Relaxed surfaces of TaLi2O4H (I-4)

Miller indices refer to the conventional cell with roughly a = 8.4 Å, c = 8.4 Å. A slab's termination, or an adsorbate's site, needn't be the most stable one. Unless it was free, the lattice is the bulk crystal's, which may come from another functional.

A (001) slab (12 H, 24 Li, 48 O and 12 Ta atoms), relaxed in r2SCAN:
96
Lattice="8.3563 0 0 0 8.3563 0 0 0 30.5576" pbc="T T F"
H 7.345 0.053 7.401
H 1.011 8.303 7.401
O 7.297 0.942 7.764
O 1.059 7.415 7.764
Ta 7.078 1.256 9.654
Ta 1.278 7.1 9.654
O 7.343 3.075 9.757
O 1.014 5.282 9.757
O 1.009 1.001 9.882
O 5.261 1.02 9.865
Li 0.894 3.365 9.866
Li 7.462 4.991 9.866
O 3.095 7.336 9.865
O 7.347 7.355 9.882
Li 3.367 0.892 9.958
Li 4.989 7.464 9.958
O 7.417 0.951 11.674
O 0.939 7.405 11.674
O 0.997 3.066 11.831
O 7.359 5.29 11.831
O 3.022 0.965 11.935
Li 5.01 1.123 11.942
Ta 1.194 1.214 11.866
Li 7.317 3.29 11.898
H 5.179 4.1 11.905
H 3.177 4.256 11.905
Li 1.04 5.066 11.898
Ta 7.162 7.142 11.866
Li 3.346 7.234 11.942
O 5.334 7.392 11.935
O 5.275 3.197 12.228
O 3.081 5.159 12.228
O 0.984 1.103 13.878
O 7.373 7.254 13.878
O 5.135 1.151 14.13
O 3.221 7.205 14.13
Li 3.082 0.791 14.168
H 0.088 1.035 14.233
Ta 5.424 2.959 14.218
Li 0.863 3.164 14.158
O 7.257 3.18 14.249
O 1.099 5.176 14.249
Li 7.493 5.192 14.158
Ta 2.933 5.397 14.218
H 8.268 7.321 14.233
Li 5.274 7.566 14.168
O 3.206 3.232 14.373
O 5.151 5.125 14.373
O 5.125 3.206 16.185
O 3.232 5.151 16.185
H 7.321 0.088 16.324
O 3.18 1.099 16.309
Ta 2.959 2.933 16.339
Ta 5.397 5.424 16.339
O 5.176 7.257 16.309
H 1.035 8.268 16.324
Li 5.192 0.863 16.4
Li 7.566 3.082 16.389
O 1.151 3.221 16.428
O 7.205 5.135 16.428
Li 0.791 5.274 16.389
Li 3.164 7.493 16.4
O 7.254 0.984 16.68
O 1.103 7.373 16.68
O 3.197 3.081 18.33
O 5.159 5.275 18.33
O 7.392 3.022 18.623
Li 1.123 3.346 18.615
Li 7.234 5.01 18.615
O 0.965 5.334 18.623
Li 3.29 1.04 18.66
O 5.29 0.997 18.727
Ta 7.142 1.194 18.691
H 4.1 3.177 18.653
H 4.256 5.179 18.653
Ta 1.214 7.162 18.691
Li 5.066 7.317 18.66
O 3.066 7.359 18.727
O 0.951 0.939 18.883
O 7.405 7.417 18.883
Li 7.464 3.367 20.6
Li 0.892 4.989 20.6
Li 4.991 0.894 20.691
O 7.355 1.009 20.675
O 1.02 3.095 20.693
O 7.336 5.261 20.693
O 1.001 7.347 20.675
Li 3.365 7.462 20.691
O 3.075 1.014 20.801
O 5.282 7.343 20.801
Ta 1.256 1.278 20.903
Ta 7.1 7.078 20.903
O 0.942 1.059 22.794
O 7.415 7.297 22.794
H 0.053 1.011 23.157
H 8.303 7.345 23.157

A (101) slab (8 H, 16 Li, 32 O and 8 Ta atoms), relaxed in r2SCAN with the first 24 atoms held:
64
Lattice="7.3733 0 0 2.6381 6.8852 0 0 0 27.0482" pbc="T T F"
O 2.642 5.712 11.869
O 5.037 2.121 11.994
Li 3.892 3.728 12.041
O 7.697 3.957 11.955
O 2.382 0.431 12.079
Ta 6.178 0.679 12.179
Li 1.417 2.197 12.215
H 7.968 4.21 12.847
H 6.883 6.004 12.976
O 7.569 6.542 13.39
O 7.331 1.125 13.532
Li 3.54 1.213 13.473
H 5.596 3.956 13.516
O 2.508 2.932 13.686
O 4.847 4.533 13.715
Li 3.984 6.493 13.766
Li 1.011 2.013 14.913
Ta 3.447 3.844 14.992
H 6.882 4.625 15.036
Li 6.147 0.116 15.093
O 2.345 0.458 15.209
O 2.618 5.469 15.16
O 4.722 2.098 15.302
O 7.216 3.763 15.314
H 0.382 0.788 6.848
O 7.586 1.274 7.658
O 7.644 6.586 7.703
Li 6.896 3.001 7.992
H 1.972 0.914 8.586
Ta 6.081 0.527 8.839
O 5.351 2.256 8.999
Li 6.465 5.79 9.085
O 2.488 0.429 9.247
O 7.538 4.11 9.239
O 2.64 5.735 9.246
Li 4.092 3.647 9.304
Ta 8.846 4.598 10.413
O 2.66 3.175 10.522
O 5.01 4.833 10.502
O 7.834 6.581 10.479
Li 3.667 1.465 10.587
O 7.402 1.156 10.674
Li 6.224 3.274 10.651
Ta 4.113 6.439 10.729
Ta 3.494 1.024 16.541
O 2.573 2.954 16.547
Li 3.633 6.557 16.509
O 7.105 1.192 16.563
O 4.771 4.442 16.676
Li 8.489 4.641 16.682
O 7.334 6.484 16.731
Ta 6.21 2.796 16.775
Li 6.188 0.041 17.858
Li 6.147 5.372 17.911
O 2.326 0.427 18.024
O 4.737 2.17 17.962
O 7.16 3.746 18.028
O 2.301 5.27 18.156
Ta 3.694 4.03 18.361
H 4.831 6.663 18.752
Li 8.45 4.015 19.264
H 2.485 1.998 19.355
O 4.843 4.988 19.351
O 2.572 2.933 19.585
